Relaxed surfaces of Ba4InSnSb2O12 (R-3m)

Miller indices refer to the conventional cell with roughly a = 5.9 Å, c = 28.8 Å. A slab's termination, or an adsorbate's site, needn't be the most stable one. Unless it was free, the lattice is the bulk crystal's, which may come from another functional.

A (0001) slab (8 Ba, 2 In, 24 O, 4 Sb and 2 Sn atoms), relaxed in PBEsol with the first 20 atoms held:
40
Lattice="5.8789 0 0 -2.9395 5.0913 0 0 0 33.8287" pbc="T T F"
Sn 2.939 1.697 12.702
O 1.441 0.832 13.905
O 4.438 0.832 13.905
Ba 0 3.394 13.925
O 2.939 3.427 13.905
Sb 0 0 15.104
O 0 1.646 16.246
O -1.514 4.268 16.246
O 1.514 4.268 16.246
Ba 2.939 1.697 16.325
In 0 3.394 17.503
Ba 0 0 18.682
O 2.939 0.051 18.761
O 1.514 2.52 18.761
O 4.365 2.52 18.761
Sb 2.939 1.697 19.903
O 1.498 0.865 21.102
O 4.381 0.865 21.102
Ba 0 3.394 21.082
O 2.939 3.362 21.102
In 0 0 7.776
Ba 2.939 1.697 9.24
O 0 1.703 9.263
O -1.465 4.24 9.263
O 1.465 4.24 9.263
Sb 0 3.394 10.25
Ba 0 0 11.448
O -1.45 2.557 11.515
O 1.45 2.557 11.515
O 0 5.068 11.515
Sn 0 0 22.337
O 0 1.732 23.404
O -1.439 4.225 23.404
O 1.439 4.225 23.404
Ba 2.939 1.697 23.718
Sb 0 3.394 24.736
O -1.444 2.56 25.69
O 1.444 2.56 25.69
O 0 5.062 25.69
Ba 0 0 25.907
